Relaxed surfaces of MgZr2N3 (Pnma)

Miller indices refer to the conventional cell with roughly a = 6.4 Å, b = 4.6 Å, c = 9.6 Å. A slab's termination, or an adsorbate's site, needn't be the most stable one. Unless it was free, the lattice is the bulk crystal's, which may come from another functional.

A (010) slab with NH3 added as an adsorbate (H3Mg8N25Zr16), relaxed in RPBE with the first 24 atoms held:
52
Lattice="6.46 0 0 0 9.6746 0 0 0 21.8482" pbc="T T F"
N 2.377 5.692 6.206
N 5.671 5.665 6.246
N 2.441 8.847 6.246
N 5.607 8.82 6.206
Mg 0.795 0.797 6.315
Zr 4.051 0.848 6.344
N 2.435 2.42 6.27
N 5.665 2.417 6.27
Zr 0.821 3.99 6.344
Mg 4.025 4.04 6.315
Zr 4.037 7.245 6.369
Zr 0.807 7.267 6.369
N 4.053 0.79 8.468
N 0.823 4.047 8.468
Mg 2.462 5.609 8.535
N 4.025 7.248 8.476
N 0.795 7.263 8.476
Mg 5.692 8.903 8.535
N 0.828 0.821 8.571
Zr 2.434 2.442 8.56
Zr 5.664 2.395 8.56
N 4.058 4.017 8.571
Zr 5.622 5.605 8.567
Zr 2.392 8.907 8.567
Mg 0.77 0.773 10.806
Zr 4.07 0.765 10.774
Zr 0.828 4.08 10.783
Mg 4.004 4.072 10.815
N 2.405 5.656 10.778
Zr 4.036 7.225 10.794
Zr 0.794 7.273 10.788
N 5.636 8.855 10.776
N 2.434 2.426 10.864
N 5.665 2.412 10.865
N 5.639 5.631 10.871
N 2.409 8.882 10.872
Zr 2.424 2.433 12.967
Zr 5.649 2.409 12.967
Mg 2.446 5.629 13.008
Zr 2.413 8.838 12.993
Mg 5.669 8.894 13.014
N 0.85 0.85 13.143
N 4.022 0.826 13.103
N 0.797 4.007 13.106
N 4.072 3.97 13.146
Zr 5.662 5.706 13.072
N 0.801 7.263 13.081
N 4.025 7.263 13.081
N 5.557 5.643 15.602
H 4.863 4.935 15.855
H 5.247 6.533 15.996
H 6.437 5.39 16.056
